Relaxed structures from a DFT study of these cases:
- (dimethylamino)trimethylsilane adsorbed on bare amorphous Al2O3
- the reaction SiMe3(NMe2) → SiMe3* + NMe2* (SiMe3(NMe2) = (dimethylamino)trimethylsilane) on bare amorphous Al2O3
- the reaction SiMe3(NMe2) → SiC4H12N* + CH3* (SiMe3(NMe2) = (dimethylamino)trimethylsilane) on bare amorphous Al2O3

They can include metastable forms and reference structures, such as a clean host or a free molecule. Learned potentials proposed many of the starting structures, and made any amorphous part.

A slab (Al36C5H21NO57Si), relaxed in r2SCAN+rVV10 with the first 52 atoms held:
121
Lattice="10.3634 0 0 -0.0736 10.699 0 0 0 30" pbc="T T F"
H 0.559 4.656 6
H 9.607 0.713 6.198
H 5.632 10.403 6.731
O 0.467 5.129 6.828
O 9.748 10.666 6.761
H 9.216 6.821 7.071
O 5.081 10.394 7.52
H 5.85 3.325 7.611
H 1.074 0.032 7.696
O 8.667 6.339 7.703
O 9.895 2.857 7.856
O 7.309 9.059 7.923
O 7.394 1.112 8.008
O 5.21 2.731 8.013
O 2.407 3.369 8.13
Al 9.449 4.684 8.081
Al 1.776 5.05 8.104
O 2.843 6.349 8.106
Al 8.641 10.293 8.097
O 1.708 0.529 8.281
Al 1.059 2.227 8.485
Al 5.694 1.061 8.626
O 7.882 4.029 8.639
O 9.609 8.793 8.656
Al 8.473 2.212 8.85
Al 5.698 9.097 8.78
Al 8.071 7.672 8.858
O 3.776 9.044 9.201
Al 3.864 3.176 9.336
O 0.419 4.942 9.326
O 9.387 0.712 9.424
Al 3.141 7.388 9.432
O 4.031 1.361 9.509
O 6.329 7.542 9.528
Al 2.936 10.63 9.5
O 5.972 10.427 9.972
Al 6.879 4.149 10.114
O 0.801 2.328 10.245
O 5.134 4.168 10.174
Al 10.305 8.272 10.16
O 1.593 7.613 10.329
O 9.011 7.104 10.36
O 7.605 2.534 10.503
O 2.728 4.054 10.619
Al 0.226 0.58 10.739
O 4.096 6.629 10.674
Al 0.954 4.024 10.782
O 1.936 10.629 10.955
O 7.274 5.504 11.122
Al 5.875 6.843 11.183
O 9.971 9.604 11.252
Al 4.009 4.947 11.604
Al 5.885 10.11 11.681
Al 8.95 6.032 11.777
Al 8.094 1.831 11.994
O 10.157 4.619 12.005
Al 1.833 7.176 12.052
O 9.777 1.37 12.178
O 6.29 8.395 12.15
O 7.246 0.373 12.474
O 0.11 7.342 12.496
O 2.458 5.628 12.626
O 5.209 5.946 12.643
O 4.394 10.535 12.559
O 4.57 3.482 12.708
Al 2.522 10.36 12.679
O 2.55 8.52 12.927
Al 10.098 9.016 12.935
O 2.346 1.49 13.223
O 7.577 2.798 13.413
Al 0.595 1.379 13.52
O 8.525 5.82 13.493
O 0.774 10.317 13.55
Al 3.497 2.629 13.836
Al 6.914 8.345 13.827
O 8.545 9.068 13.775
Al 5.922 3.272 13.856
Al 9.9 4.661 13.9
Al 7.793 10.635 14.135
O 0.004 2.886 14.192
Al 4.848 0.036 14.339
Al 2.387 5.379 14.391
Al 5.13 6.057 14.361
O 4.998 1.803 14.524
O 6.281 9.865 14.598
Al 2.687 8.364 14.74
Al 8.727 2.638 14.858
O 2.96 3.861 14.875
O 6.083 4.655 14.93
O 0.719 5.566 14.858
O 3.535 6.699 14.897
O 6.443 7.087 14.861
O 3.443 9.897 14.995
Al 7.743 5.757 15.138
O 8.677 0.977 15.185
O 8.694 4.237 15.433
O 1.171 8.137 15.502
Al 0.108 6.871 15.949
O 8.78 6.818 16.074
H 1.943 4.759 17.209
H 2.777 6.322 17.265
H 9.93 9.464 17.307
H 2.554 9.129 17.525
H 9.919 4.63 17.647
C 2.036 5.697 17.761
N 0.722 6.39 17.798
H 8.798 8.463 18.209
C 9.74 9.008 18.282
C 10.079 5.443 18.357
H 9.128 5.954 18.492
C 2.431 8.773 18.549
H 2.385 5.467 18.774
Si 0.795 7.927 18.797
H 3.286 8.149 18.816
H 9.621 9.814 19.012
H 2.457 9.651 19.203
H 0.067 5.036 19.309
C 0.639 7.421 20.591
H 10.014 7.028 20.834
H 1.382 6.673 20.881
H 0.806 8.301 21.217

A slab (Al36C5H21NO57Si), relaxed in r2SCAN+rVV10 with the first 52 atoms held:
121
Lattice="10.3634 0 0 -0.0736 10.699 0 0 0 30" pbc="T T F"
H 0.559 4.656 6
H 9.607 0.713 6.198
H 5.632 10.403 6.731
O 0.467 5.129 6.828
O 9.748 10.666 6.761
H 9.216 6.821 7.071
O 5.081 10.394 7.52
H 5.85 3.325 7.611
H 1.074 0.032 7.696
O 8.667 6.339 7.703
O 9.895 2.857 7.856
O 7.309 9.059 7.923
O 7.394 1.112 8.008
O 5.21 2.731 8.013
O 2.407 3.369 8.13
Al 9.449 4.684 8.081
Al 1.776 5.05 8.104
O 2.843 6.349 8.106
Al 8.641 10.293 8.097
O 1.708 0.529 8.281
Al 1.059 2.227 8.485
Al 5.694 1.061 8.626
O 7.882 4.029 8.639
O 9.609 8.793 8.656
Al 8.473 2.212 8.85
Al 5.698 9.097 8.78
Al 8.071 7.672 8.858
O 3.776 9.044 9.201
Al 3.864 3.176 9.336
O 0.419 4.942 9.326
O 9.387 0.712 9.424
Al 3.141 7.388 9.432
O 4.031 1.361 9.509
O 6.329 7.542 9.528
Al 2.936 10.63 9.5
O 5.972 10.427 9.972
Al 6.879 4.149 10.114
O 0.801 2.328 10.245
O 5.134 4.168 10.174
Al 10.305 8.272 10.16
O 1.593 7.613 10.329
O 9.011 7.104 10.36
O 7.605 2.534 10.503
O 2.728 4.054 10.619
Al 0.226 0.58 10.739
O 4.096 6.629 10.674
Al 0.954 4.024 10.782
O 1.936 10.629 10.955
O 7.274 5.504 11.122
Al 5.875 6.843 11.183
O 9.971 9.604 11.252
Al 4.009 4.947 11.604
Al 5.885 10.11 11.68
Al 8.951 6.034 11.778
Al 8.093 1.83 11.994
O 10.154 4.616 12.006
Al 1.831 7.176 12.051
O 6.29 8.395 12.148
O 9.776 1.37 12.179
O 7.246 0.371 12.474
O 0.107 7.342 12.493
O 2.456 5.628 12.622
O 5.209 5.947 12.644
O 4.395 10.537 12.553
O 4.567 3.485 12.71
Al 2.523 10.358 12.685
O 2.545 8.518 12.928
Al 10.096 9.016 12.935
O 2.347 1.492 13.224
O 7.575 2.798 13.41
Al 0.596 1.379 13.518
O 8.526 5.826 13.495
O 0.771 10.318 13.551
Al 3.495 2.632 13.84
Al 6.911 8.345 13.823
O 8.542 9.067 13.777
Al 5.921 3.273 13.855
Al 9.896 4.656 13.9
Al 7.788 10.634 14.136
O 0.001 2.88 14.197
Al 4.845 0.039 14.332
Al 2.387 5.382 14.386
Al 5.127 6.06 14.363
O 4.997 1.806 14.524
O 6.275 9.863 14.596
Al 2.678 8.367 14.745
Al 8.722 2.634 14.858
O 2.961 3.867 14.88
O 6.082 4.657 14.929
O 0.718 5.562 14.853
O 3.533 6.702 14.894
O 6.446 7.088 14.862
O 3.428 9.909 14.974
Al 7.739 5.754 15.134
O 8.657 0.977 15.194
O 8.689 4.234 15.425
O 1.165 8.129 15.504
Al 0.111 6.859 15.953
O 8.78 6.799 16.094
H 2.68 5.906 17.212
H 0.963 4.281 17.297
H 9.345 9.129 17.435
H 9.667 4.712 17.724
N 0.683 6.317 17.796
H 2.421 7.532 17.861
H 0.649 9.44 17.906
C 0.349 4.877 17.975
C 2.149 6.483 17.971
H 7.92 6.531 18.349
C 10.047 9.085 18.27
H 0.547 4.557 19.003
H 2.465 6.122 18.953
Si 10.129 7.374 18.986
H 9.697 9.777 19.041
C 8.447 6.652 19.296
H 8.488 5.694 19.817
H 7.878 7.345 19.922
H 1.684 7.907 20.509
C 0.734 7.377 20.586
H 0.935 6.368 20.956
H 0.136 7.884 21.349

A slab (Al36C5H21NO57Si), relaxed in r2SCAN+rVV10 with the first 52 atoms held:
121
Lattice="10.3634 0 0 -0.0736 10.699 0 0 0 30" pbc="T T F"
H 0.559 4.656 6
H 9.607 0.713 6.198
H 5.632 10.403 6.731
O 0.467 5.129 6.828
O 9.748 10.666 6.761
H 9.216 6.821 7.071
O 5.081 10.394 7.52
H 5.85 3.325 7.611
H 1.074 0.032 7.696
O 8.667 6.339 7.703
O 9.895 2.857 7.856
O 7.309 9.059 7.923
O 7.394 1.112 8.008
O 5.21 2.731 8.013
O 2.407 3.369 8.13
Al 9.449 4.684 8.081
Al 1.776 5.05 8.104
O 2.843 6.349 8.106
Al 8.641 10.293 8.097
O 1.708 0.529 8.281
Al 1.059 2.227 8.485
Al 5.694 1.061 8.626
O 7.882 4.029 8.639
O 9.609 8.793 8.656
Al 8.473 2.212 8.85
Al 5.698 9.097 8.78
Al 8.071 7.672 8.858
O 3.776 9.044 9.201
Al 3.864 3.176 9.336
O 0.419 4.942 9.326
O 9.387 0.712 9.424
Al 3.141 7.388 9.432
O 4.031 1.361 9.509
O 6.329 7.542 9.528
Al 2.936 10.63 9.5
O 5.972 10.427 9.972
Al 6.879 4.149 10.114
O 0.801 2.328 10.245
O 5.134 4.168 10.174
Al 10.305 8.272 10.16
O 1.593 7.613 10.329
O 9.011 7.104 10.36
O 7.605 2.534 10.503
O 2.728 4.054 10.619
Al 0.226 0.58 10.739
O 4.096 6.629 10.674
Al 0.954 4.024 10.782
O 1.936 10.629 10.955
O 7.274 5.504 11.122
Al 5.875 6.843 11.183
O 9.971 9.604 11.252
Al 4.009 4.947 11.604
Al 5.888 10.123 11.677
Al 8.969 6.053 11.779
Al 8.093 1.84 12
O 10.134 4.595 12.002
Al 1.829 7.163 12.035
O 6.29 8.402 12.13
O 9.775 1.397 12.169
O 0.093 7.311 12.444
O 7.244 0.382 12.489
O 4.398 10.549 12.549
O 2.458 5.625 12.631
O 4.589 3.485 12.698
O 5.203 5.962 12.653
Al 2.526 10.382 12.663
O 2.538 8.537 12.865
Al 10.16 8.982 13
O 2.357 1.538 13.188
O 7.589 2.818 13.422
Al 0.614 1.412 13.483
O 8.539 5.844 13.515
O 0.788 10.369 13.516
Al 3.507 2.651 13.832
Al 6.918 8.344 13.787
O 8.552 9.062 13.792
Al 5.923 3.264 13.851
Al 9.887 4.624 13.868
Al 7.781 10.628 14.148
O -0.018 2.865 14.222
Al 4.831 0.033 14.329
Al 2.37 5.394 14.41
Al 5.091 6.082 14.369
O 4.999 1.802 14.519
O 6.261 9.839 14.586
Al 2.607 8.392 14.678
O 0.681 5.54 14.798
O 6.481 7.07 14.829
Al 8.714 2.627 14.9
O 3.011 3.9 14.87
O 6.067 4.665 14.921
O 3.495 6.752 14.889
O 3.389 9.913 14.943
Al 7.683 5.681 15.079
O 0.935 8.196 15.107
O 8.577 0.981 15.247
O 8.678 4.245 15.442
Al 0.251 6.844 15.947
O 8.776 6.774 16.206
H 6.071 8.454 16.928
H 9.837 9.31 16.99
H 0.666 4.448 17.426
N 1.168 6.488 17.452
H 5.854 6.813 17.551
Si 8.266 7.481 17.676
C 6.419 7.742 17.675
H 1.905 8.432 17.739
C 9.151 9.122 17.822
H 8.435 9.948 17.822
H 2.344 4.776 17.876
C 1.31 5.144 17.971
H 3.046 7.145 18.174
C 1.982 7.433 18.177
H 6.161 8.134 18.665
H 9.733 9.18 18.744
H 8.361 5.292 18.82
H 1.044 5.077 19.038
C 8.637 6.318 19.079
H 1.683 7.516 19.236
H 9.694 6.321 19.335
H 8.061 6.601 19.963

A slab (Al36C5H21NO57Si), relaxed in r2SCAN+rVV10 with the first 52 atoms held:
121
Lattice="10.3634 0 0 -0.0736 10.699 0 0 0 30" pbc="T T F"
H 0.559 4.656 6
H 9.607 0.713 6.198
H 5.632 10.403 6.731
O 0.467 5.129 6.828
O 9.748 10.666 6.761
H 9.216 6.821 7.071
O 5.081 10.394 7.52
H 5.85 3.325 7.611
H 1.074 0.032 7.696
O 8.667 6.339 7.703
O 9.895 2.857 7.856
O 7.309 9.059 7.923
O 7.394 1.112 8.008
O 5.21 2.731 8.013
O 2.407 3.369 8.13
Al 9.449 4.684 8.081
Al 1.776 5.05 8.104
O 2.843 6.349 8.106
Al 8.641 10.293 8.097
O 1.708 0.529 8.281
Al 1.059 2.227 8.485
Al 5.694 1.061 8.626
O 7.882 4.029 8.639
O 9.609 8.793 8.656
Al 8.473 2.212 8.85
Al 5.698 9.097 8.78
Al 8.071 7.672 8.858
O 3.776 9.044 9.201
Al 3.864 3.176 9.336
O 0.419 4.942 9.326
O 9.387 0.712 9.424
Al 3.141 7.388 9.432
O 4.031 1.361 9.509
O 6.329 7.542 9.528
Al 2.936 10.63 9.5
O 5.972 10.427 9.972
Al 6.879 4.149 10.114
O 0.801 2.328 10.245
O 5.134 4.168 10.174
Al 10.305 8.272 10.16
O 1.593 7.613 10.329
O 9.011 7.104 10.36
O 7.605 2.534 10.503
O 2.728 4.054 10.619
Al 0.226 0.58 10.739
O 4.096 6.629 10.674
Al 0.954 4.024 10.782
O 1.936 10.629 10.955
O 7.274 5.504 11.122
Al 5.875 6.843 11.183
O 9.971 9.604 11.252
Al 4.009 4.947 11.604
Al 5.926 10.13 11.687
Al 8.921 6.008 11.782
Al 8.116 1.907 12.024
O 10.092 4.551 11.994
Al 1.835 7.181 12.055
O 9.807 1.387 12.186
O 6.33 8.407 12.153
O 7.274 0.413 12.487
O 2.437 5.618 12.602
O 5.2 5.972 12.647
O 0.112 7.365 12.567
O 4.418 10.521 12.562
O 4.576 3.524 12.74
Al 2.555 10.353 12.664
O 2.576 8.516 12.918
Al 10.088 9.062 12.925
O 2.4 1.475 13.212
O 7.6 2.997 13.246
Al 0.646 1.375 13.485
O 8.518 5.823 13.526
O 0.799 10.319 13.554
Al 3.536 2.634 13.843
Al 6.004 3.282 13.834
Al 6.916 8.362 13.847
O 8.561 9.102 13.823
Al 9.704 4.425 13.85
Al 7.854 0.002 14.147
Al 4.845 0.034 14.345
O 0.104 2.792 14.334
Al 2.319 5.325 14.36
Al 5.098 6.061 14.365
O 5.029 1.802 14.518
O 6.287 9.88 14.608
O 0.608 5.456 14.706
Al 2.682 8.337 14.732
O 2.896 3.818 14.889
O 3.474 6.655 14.891
O 6.427 7.089 14.863
O 6.056 4.664 14.953
O 3.447 9.869 15.008
Al 7.675 5.675 15.154
O 8.596 1.004 15.265
O 8.654 4.142 15.436
Al 10.248 6.919 15.351
O 1.107 8.084 15.405
Al 9.243 2.54 15.599
O 8.754 6.734 16.095
H 1.721 1.914 16.331
H 0.693 0.457 16.502
H 0.991 4.015 16.897
C 1.026 1.379 16.982
H 8.696 10.134 17.245
H 6.972 2.04 17.302
N 10.223 2.272 17.272
C 0.385 3.602 17.705
H 1.554 1.123 17.905
H 9.922 4.284 17.904
C 7.447 2.365 18.232
H 7.521 3.455 18.212
C 8.958 10.4 18.269
Si 9.091 1.537 18.513
H 9.906 9.917 18.515
H 1.006 3.492 18.595
H 8.195 9.977 18.928
H 6.768 2.099 19.046
C 9.759 1.95 20.205
H 0.431 1.625 20.33
H 9.706 3.016 20.433
H 9.164 1.421 20.955

A slab (Al36C5H21NO57Si), relaxed in r2SCAN+rVV10 with the first 52 atoms held:
121
Lattice="10.3634 0 0 -0.0736 10.699 0 0 0 30" pbc="T T F"
H 0.559 4.656 6
H 9.607 0.713 6.198
H 5.632 10.403 6.731
O 0.467 5.129 6.828
O 9.748 10.666 6.761
H 9.216 6.821 7.071
O 5.081 10.394 7.52
H 5.85 3.325 7.611
H 1.074 0.032 7.696
O 8.667 6.339 7.703
O 9.895 2.857 7.856
O 7.309 9.059 7.923
O 7.394 1.112 8.008
O 5.21 2.731 8.013
O 2.407 3.369 8.13
Al 9.449 4.684 8.081
Al 1.776 5.05 8.104
O 2.843 6.349 8.106
Al 8.641 10.293 8.097
O 1.708 0.529 8.281
Al 1.059 2.227 8.485
Al 5.694 1.061 8.626
O 7.882 4.029 8.639
O 9.609 8.793 8.656
Al 8.473 2.212 8.85
Al 5.698 9.097 8.78
Al 8.071 7.672 8.858
O 3.776 9.044 9.201
Al 3.864 3.176 9.336
O 0.419 4.942 9.326
O 9.387 0.712 9.424
Al 3.141 7.388 9.432
O 4.031 1.361 9.509
O 6.329 7.542 9.528
Al 2.936 10.63 9.5
O 5.972 10.427 9.972
Al 6.879 4.149 10.114
O 0.801 2.328 10.245
O 5.134 4.168 10.174
Al 10.305 8.272 10.16
O 1.593 7.613 10.329
O 9.011 7.104 10.36
O 7.605 2.534 10.503
O 2.728 4.054 10.619
Al 0.226 0.58 10.739
O 4.096 6.629 10.674
Al 0.954 4.024 10.782
O 1.936 10.629 10.955
O 7.274 5.504 11.122
Al 5.875 6.843 11.183
O 9.971 9.604 11.252
Al 4.009 4.947 11.604
Al 5.932 10.133 11.688
Al 8.919 6.004 11.777
Al 8.122 1.907 12.023
O 10.085 4.541 11.994
Al 1.839 7.179 12.054
O 9.816 1.393 12.196
O 6.335 8.409 12.152
O 7.284 0.414 12.492
O 2.434 5.614 12.602
O 5.199 5.973 12.643
O 0.118 7.367 12.576
O 4.423 10.528 12.559
O 4.574 3.522 12.74
Al 2.559 10.355 12.656
O 2.585 8.517 12.906
Al 10.094 9.065 12.925
O 2.4 1.475 13.211
O 7.601 3.002 13.239
Al 0.65 1.379 13.509
O 8.518 5.84 13.518
O 0.807 10.318 13.549
Al 3.538 2.629 13.848
Al 6.003 3.282 13.831
Al 9.684 4.411 13.85
Al 6.922 8.367 13.845
O 8.57 9.105 13.828
Al 7.862 0.007 14.159
Al 4.856 0.03 14.343
O 0.089 2.777 14.385
Al 2.307 5.311 14.36
Al 5.088 6.062 14.36
O 5.033 1.799 14.519
O 6.297 9.882 14.607
O 0.594 5.442 14.693
Al 2.689 8.32 14.717
O 2.893 3.811 14.892
O 6.045 4.669 14.946
O 3.464 6.641 14.89
O 6.417 7.094 14.856
O 3.484 9.829 15.003
Al 7.662 5.689 15.138
O 8.582 1.005 15.299
Al 10.233 6.926 15.286
O 8.617 4.151 15.403
O 1.102 8.082 15.37
Al 9.201 2.553 15.63
H 1.282 0.252 15.884
O 8.757 6.738 16.074
H 2.03 1.818 16.332
C 1.651 0.864 16.712
H 2.507 0.31 17.104
H 1.105 3.757 17.169
H 8.904 10.197 17.222
H 9.956 4.653 17.405
N 9.749 2.548 17.512
C 0.178 3.796 17.744
Si 0.356 1.065 18.012
H 7.843 1.782 18.05
H 7.946 3.558 17.98
C 9.508 10.305 18.124
H 10.119 9.402 18.207
C 8.47 2.646 18.272
H 0.405 3.905 18.806
H 8.846 10.34 18.992
H 8.661 2.684 19.348
H 1.899 2.184 19.628
C 1.107 1.435 19.681
H 1.553 0.513 20.062
H 0.373 1.764 20.42

A slab (Al36C5H21NO57Si), relaxed in r2SCAN+rVV10 with the first 52 atoms held:
121
Lattice="10.3634 0 0 -0.0736 10.699 0 0 0 30" pbc="T T F"
H 0.559 4.656 6
H 9.607 0.713 6.198
H 5.632 10.403 6.731
O 0.467 5.129 6.828
O 9.748 10.666 6.761
H 9.216 6.821 7.071
O 5.081 10.394 7.52
H 5.85 3.325 7.611
H 1.074 0.032 7.696
O 8.667 6.339 7.703
O 9.895 2.857 7.856
O 7.309 9.059 7.923
O 7.394 1.112 8.008
O 5.21 2.731 8.013
O 2.407 3.369 8.13
Al 9.449 4.684 8.081
Al 1.776 5.05 8.104
O 2.843 6.349 8.106
Al 8.641 10.293 8.097
O 1.708 0.529 8.281
Al 1.059 2.227 8.485
Al 5.694 1.061 8.626
O 7.882 4.029 8.639
O 9.609 8.793 8.656
Al 8.473 2.212 8.85
Al 5.698 9.097 8.78
Al 8.071 7.672 8.858
O 3.776 9.044 9.201
Al 3.864 3.176 9.336
O 0.419 4.942 9.326
O 9.387 0.712 9.424
Al 3.141 7.388 9.432
O 4.031 1.361 9.509
O 6.329 7.542 9.528
Al 2.936 10.63 9.5
O 5.972 10.427 9.972
Al 6.879 4.149 10.114
O 0.801 2.328 10.245
O 5.134 4.168 10.174
Al 10.305 8.272 10.16
O 1.593 7.613 10.329
O 9.011 7.104 10.36
O 7.605 2.534 10.503
O 2.728 4.054 10.619
Al 0.226 0.58 10.739
O 4.096 6.629 10.674
Al 0.954 4.024 10.782
O 1.936 10.629 10.955
O 7.274 5.504 11.122
Al 5.875 6.843 11.183
O 9.971 9.604 11.252
Al 4.009 4.947 11.604
Al 5.903 10.106 11.675
Al 8.948 6.058 11.812
Al 8.11 1.831 11.987
O 10.138 4.622 12.017
Al 1.83 7.168 12.044
O 6.316 8.388 12.136
O 9.788 1.381 12.175
O 7.259 0.373 12.477
O 0.101 7.33 12.474
O 4.407 10.532 12.534
O 2.467 5.625 12.619
O 5.211 5.958 12.642
O 4.581 3.469 12.672
Al 2.533 10.367 12.667
O 2.55 8.528 12.891
Al 10.139 9.006 12.962
O 2.369 1.51 13.198
O 7.608 2.811 13.4
Al 0.625 1.403 13.495
O 0.79 10.347 13.533
O 8.514 5.868 13.574
Al 3.52 2.634 13.824
Al 5.936 3.246 13.797
Al 6.952 8.312 13.795
O 8.569 9.062 13.797
Al 9.889 4.676 13.91
Al 7.793 10.625 14.138
O 0.006 2.878 14.203
Al 4.861 0.027 14.307
Al 2.401 5.376 14.385
Al 5.126 6.064 14.352
O 5.024 1.792 14.492
O 6.281 9.827 14.566
Al 2.675 8.382 14.706
O 0.731 5.561 14.822
Al 8.737 2.631 14.863
O 3.023 3.879 14.864
O 6.061 4.625 14.864
O 3.536 6.721 14.881
O 6.482 7.077 14.876
O 3.443 9.909 14.956
O 8.592 0.986 15.23
Al 7.636 5.646 15.239
O 1.097 8.177 15.327
O 8.718 4.237 15.446
Al 0.395 6.806 16.085
O 8.951 6.846 16.262
H 6.46 8.852 16.789
H 4.918 5.129 17.137
H 5.169 6.887 17.08
N 6.93 5.733 17.321
H 2.375 6.004 17.431
H 7.906 9.531 17.528
H 6.772 3.648 17.555
C 5.492 5.962 17.552
Si 8.037 7.102 17.617
C 7.162 8.732 17.611
C 1.332 6.204 17.708
H 8.384 4.299 17.888
C 7.318 4.482 18.004
H 0.946 5.266 18.119
H 1.368 6.932 18.522
H 5.269 6.025 18.623
H 6.627 8.881 18.552
H 7.069 4.525 19.07
C 8.913 6.92 19.241
H 9.491 6.005 19.34
H 9.588 7.761 19.41
H 8.16 6.944 20.035

A slab (Al36C5H21NO57Si), relaxed in r2SCAN+rVV10 with the first 52 atoms held:
121
Lattice="10.3634 0 0 -0.0736 10.699 0 0 0 30" pbc="T T F"
H 0.559 4.656 6
H 9.607 0.713 6.198
H 5.632 10.403 6.731
O 0.467 5.129 6.828
O 9.748 10.666 6.761
H 9.216 6.821 7.071
O 5.081 10.394 7.52
H 5.85 3.325 7.611
H 1.074 0.032 7.696
O 8.667 6.339 7.703
O 9.895 2.857 7.856
O 7.309 9.059 7.923
O 7.394 1.112 8.008
O 5.21 2.731 8.013
O 2.407 3.369 8.13
Al 9.449 4.684 8.081
Al 1.776 5.05 8.104
O 2.843 6.349 8.106
Al 8.641 10.293 8.097
O 1.708 0.529 8.281
Al 1.059 2.227 8.485
Al 5.694 1.061 8.626
O 7.882 4.029 8.639
O 9.609 8.793 8.656
Al 8.473 2.212 8.85
Al 5.698 9.097 8.78
Al 8.071 7.672 8.858
O 3.776 9.044 9.201
Al 3.864 3.176 9.336
O 0.419 4.942 9.326
O 9.387 0.712 9.424
Al 3.141 7.388 9.432
O 4.031 1.361 9.509
O 6.329 7.542 9.528
Al 2.936 10.63 9.5
O 5.972 10.427 9.972
Al 6.879 4.149 10.114
O 0.801 2.328 10.245
O 5.134 4.168 10.174
Al 10.305 8.272 10.16
O 1.593 7.613 10.329
O 9.011 7.104 10.36
O 7.605 2.534 10.503
O 2.728 4.054 10.619
Al 0.226 0.58 10.739
O 4.096 6.629 10.674
Al 0.954 4.024 10.781
O 1.936 10.629 10.955
O 7.274 5.504 11.122
Al 5.875 6.843 11.183
O 9.971 9.604 11.252
Al 4.009 4.947 11.604
Al 5.885 10.123 11.677
Al 8.969 6.054 11.778
Al 8.093 1.841 11.998
O 10.133 4.594 12
Al 1.829 7.162 12.035
O 6.289 8.402 12.131
O 9.775 1.397 12.17
O 0.093 7.309 12.443
O 7.243 0.383 12.485
O 2.46 5.624 12.632
O 4.396 10.548 12.551
O 4.589 3.485 12.699
O 5.204 5.962 12.654
Al 2.524 10.383 12.661
O 2.536 8.538 12.866
Al 10.164 8.98 13.005
O 2.357 1.538 13.188
O 7.588 2.817 13.422
Al 0.614 1.413 13.482
O 8.54 5.844 13.516
O 0.79 10.37 13.515
Al 3.507 2.651 13.833
Al 6.919 8.345 13.787
O 8.553 9.063 13.791
Al 5.922 3.263 13.852
Al 9.887 4.623 13.864
Al 7.781 10.629 14.14
O -0.018 2.866 14.221
Al 4.831 0.031 14.332
Al 2.37 5.393 14.411
Al 5.092 6.083 14.368
O 4.998 1.801 14.521
O 6.262 9.84 14.585
Al 2.605 8.391 14.677
O 0.679 5.54 14.791
O 6.486 7.07 14.83
Al 8.714 2.627 14.898
O 3.01 3.899 14.871
O 6.067 4.666 14.921
O 3.496 6.753 14.889
O 3.392 9.909 14.951
Al 7.684 5.678 15.079
O 0.93 8.196 15.1
O 8.58 0.978 15.242
O 8.677 4.243 15.444
Al 0.255 6.843 15.944
O 8.783 6.768 16.219
H 6.011 8.345 16.974
H 8.811 9.773 17.021
H 0.666 4.438 17.404
N 1.211 6.467 17.423
H 5.865 6.672 17.525
Si 8.243 7.443 17.692
C 6.386 7.619 17.694
H 2.026 8.385 17.679
H 2.353 4.732 17.84
C 1.328 5.121 17.943
H 10.133 9.043 17.932
C 9.045 9.111 17.859
H 3.113 7.061 18.128
C 2.061 7.39 18.132
H 6.102 7.954 18.697
H 8.471 5.264 18.842
H 8.689 9.598 18.772
H 1.068 5.06 19.012
C 8.683 6.306 19.097
H 1.771 7.502 19.191
H 9.739 6.375 19.353
H 8.093 6.557 19.982
